Relaxed structures: P-4m2 InGaAs2(001) [zincblende (100)] on I4/mmm Ba2SnO4(001)

2 cells of InGaAs2(001) on 2 of Ba2SnO4(001), with [110] along [1-10]; the film is strained by +0.4% and +0.4% in the plane and −0.4% along its normal. The learned potential PET-MAD placed the film on the substrate, for up to three pairs of terminations. DFT then relaxed up to 6 Å on each side of the interface, with the rest of the substrate held and the rest of the film rigid, and the same atoms of each slab alone.

The interface (16 As, 12 Ba, 8 Ga, 8 In, 24 O and 6 Sn atoms), relaxed in r2SCAN+rVV10:
74
Lattice="4.1438 4.1438 0 -4.1438 4.1438 0 0 0 56" pbc="T T F"
O -0.004 0.003 7.372
O -0.004 4.147 7.372
Ba -2.071 2.072 7.47
Ba 2.072 2.072 7.47
O -0.002 2.074 9.415
O -2.075 4.144 9.414
Sn -0.004 4.145 9.412
O 2.069 4.144 9.414
Sn 4.14 4.145 9.412
O -0.002 6.217 9.415
Ba 2.067 2.071 11.357
Ba 2.067 6.215 11.357
O -0.001 0.005 11.481
O -0.001 4.149 11.481
O -2.072 2.072 13.977
O 2.072 2.072 13.977
Ba 0 0 14.102
Ba 0 4.144 14.102
Sn -2.072 2.072 16.048
O 0 2.072 16.048
Sn 2.072 2.072 16.048
O -2.072 4.144 16.048
O 2.072 4.144 16.048
O 0 6.216 16.048
Ba 0 0 17.994
Ba 0 4.144 17.994
O -2.072 2.072 18.119
O 2.072 2.072 18.119
O -4.141 4.143 20.584
O 0 4.144 20.65
Ba -2.071 2.072 20.752
Ba -2.071 6.215 20.752
Sn -4.143 4.144 22.647
O 0.001 2.039 22.689
O -2.106 4.144 22.719
Sn 0.001 4.144 22.698
O 2.108 4.144 22.715
O 0.001 6.249 22.692
Ba -2.072 2.072 24.703
Ba 2.071 2.074 24.704
O 0.005 4.142 24.66
O 0 0.001 24.883
Ga 0 0 26.798
As 0 2.265 27.526
As 0 6.022 27.525
In -2.072 2.071 29.184
In 2.072 2.071 29.184
As -2.069 4.143 30.775
As 2.07 4.143 30.775
Ga 0 0 32.125
Ga 0 4.143 32.125
As 0 2.071 33.483
As 0 6.215 33.483
In -2.072 2.072 35.078
In 2.072 2.071 35.078
As -2.071 4.143 36.674
As 2.072 4.143 36.674
Ga 0 0 38.031
Ga 0 4.143 38.031
As 0 2.071 39.389
As 0 6.215 39.389
In -2.072 2.072 40.985
In 2.072 2.071 40.985
As -2.071 4.143 42.58
As 2.072 4.143 42.58
Ga 0 0 43.938
Ga 0 4.143 43.938
As -0.001 2.068 45.285
As -0.002 6.221 45.287
In -2.072 2.075 46.898
In 2.07 2.073 46.898
As -2.296 4.146 48.581
Ga 0.002 4.15 48.617
As 2.299 4.146 48.582

The strained slab of P-4m2 InGaAs2(001) [zincblende (100)] alone (16 As, 8 Ga and 8 In atoms), relaxed in r2SCAN+rVV10:
32
Lattice="4.1438 4.1438 0 -4.1438 4.1438 0 0 0 34.56" pbc="T T F"
As 0.001 2.291 6.715
Ga -4.142 4.144 6.675
As 0.002 5.997 6.716
In -2.071 2.072 8.413
In 2.073 2.072 8.413
As -2.068 4.145 10.019
As 2.071 4.144 10.019
Ga 0.002 0.004 11.37
Ga 0.002 4.148 11.37
As 0.002 2.076 12.728
As 0.002 6.22 12.728
In -2.07 2.076 14.324
In 2.074 2.076 14.324
As -2.07 4.148 15.919
As 2.074 4.148 15.919
Ga 0.002 0.004 17.277
Ga 0.002 4.148 17.277
As 0.002 2.076 18.635
As 0.002 6.22 18.635
In -2.07 2.076 20.23
In 2.074 2.076 20.23
As -2.07 4.148 21.826
As 2.074 4.148 21.826
Ga 0.002 0.004 23.184
Ga 0.002 4.148 23.184
As 0 2.073 24.531
As -0.001 6.225 24.533
In -2.071 2.079 26.144
In 2.071 2.078 26.144
As 2.3 4.15 27.827
As -2.295 4.151 27.826
Ga 0.003 4.154 27.863

The interface (16 As, 12 Ba, 8 Ga, 8 In, 24 O and 6 Sn atoms), relaxed in r2SCAN+rVV10:
74
Lattice="4.1438 4.1438 0 -4.1438 4.1438 0 0 0 56" pbc="T T F"
O -0.004 0.003 7.397
O -0.004 4.147 7.397
Ba -2.071 2.072 7.495
Ba 2.072 2.072 7.495
O -0.002 2.074 9.439
O -2.075 4.144 9.439
Sn -0.004 4.145 9.436
O 2.069 4.144 9.439
Sn 4.14 4.145 9.436
O -0.002 6.217 9.439
Ba 2.067 2.071 11.381
Ba 2.067 6.215 11.381
O -0.001 0.005 11.505
O -0.001 4.149 11.505
O -2.072 2.072 14.002
O 2.072 2.072 14.002
Ba 0 0 14.126
Ba 0 4.144 14.126
Sn -2.072 2.072 16.073
O 0 2.072 16.073
Sn 2.072 2.072 16.073
O -2.072 4.144 16.073
O 2.072 4.144 16.073
O 0 6.216 16.073
Ba 0 0 18.019
Ba 0 4.144 18.019
O -2.072 2.072 18.143
O 2.072 2.072 18.143
O 0.008 4.146 20.615
O -4.138 4.139 20.664
Ba -2.067 2.07 20.777
Ba -2.066 6.215 20.777
O 0.008 2.095 22.708
Sn -4.137 4.142 22.718
O -2.038 4.141 22.731
Sn 0.008 4.142 22.684
O 2.052 4.142 22.733
O 0.008 6.189 22.716
Ba -2.061 2.07 24.713
O -4.135 4.149 24.692
Ba -2.066 6.208 24.713
O 0.006 4.138 24.847
In 0.024 4.141 27.036
As 0.036 1.71 27.743
As 0.036 6.572 27.741
Ga -2.037 2.068 29.178
Ga -2.036 6.214 29.178
As -2.023 4.141 30.541
As 2.099 4.141 30.542
In -4.106 4.141 32.129
In 0.038 4.141 32.129
As 0.038 2.069 33.724
As 0.038 6.213 33.724
Ga -2.034 2.069 35.082
Ga -2.034 6.213 35.082
As -2.034 4.141 36.44
As 2.11 4.141 36.44
In -4.106 4.141 38.035
In 0.038 4.141 38.035
As 0.038 2.069 39.631
As 0.038 6.213 39.631
Ga -2.034 2.069 40.989
Ga -2.034 6.213 40.989
As -2.034 4.141 42.346
As 2.11 4.141 42.346
In -4.106 4.141 43.942
In 0.038 4.141 43.942
As 0.042 2.057 45.532
As 0.041 6.225 45.531
Ga -2.029 2.066 46.922
Ga -2.031 6.217 46.922
As -1.633 4.144 48.366
As 1.714 4.144 48.367
In -4.103 4.132 48.612

The strained slab of P-4m2 InGaAs2(001) [zincblende (100)] alone (16 As, 8 Ga and 8 In atoms), relaxed in r2SCAN+rVV10:
32
Lattice="4.1438 4.1438 0 -4.1438 4.1438 0 0 0 34.56" pbc="T T F"
In 0.054 4.139 6.633
As 0.054 1.679 6.947
As 0.054 6.599 6.946
Ga -2.018 2.066 8.396
Ga -2.018 6.21 8.396
As -2.008 4.138 9.781
As 2.116 4.138 9.781
In -4.09 4.138 11.371
In 0.054 4.138 11.371
As 0.054 2.066 12.967
As 0.054 6.21 12.967
Ga -2.018 2.066 14.324
Ga -2.018 6.21 14.324
As -2.018 4.138 15.682
As 2.126 4.138 15.682
In -4.09 4.138 17.278
In 0.054 4.138 17.278
As 0.054 2.066 18.873
As 0.054 6.21 18.873
Ga -2.018 2.066 20.231
Ga -2.018 6.21 20.231
As -2.018 4.138 21.589
As 2.126 4.138 21.589
In -4.09 4.138 23.184
In 0.054 4.138 23.184
As 0.058 2.054 24.774
As 0.057 6.222 24.773
Ga -2.014 2.062 26.164
Ga -2.015 6.214 26.164
As -1.617 4.141 27.608
As 1.729 4.141 27.609
In -4.088 4.129 27.854
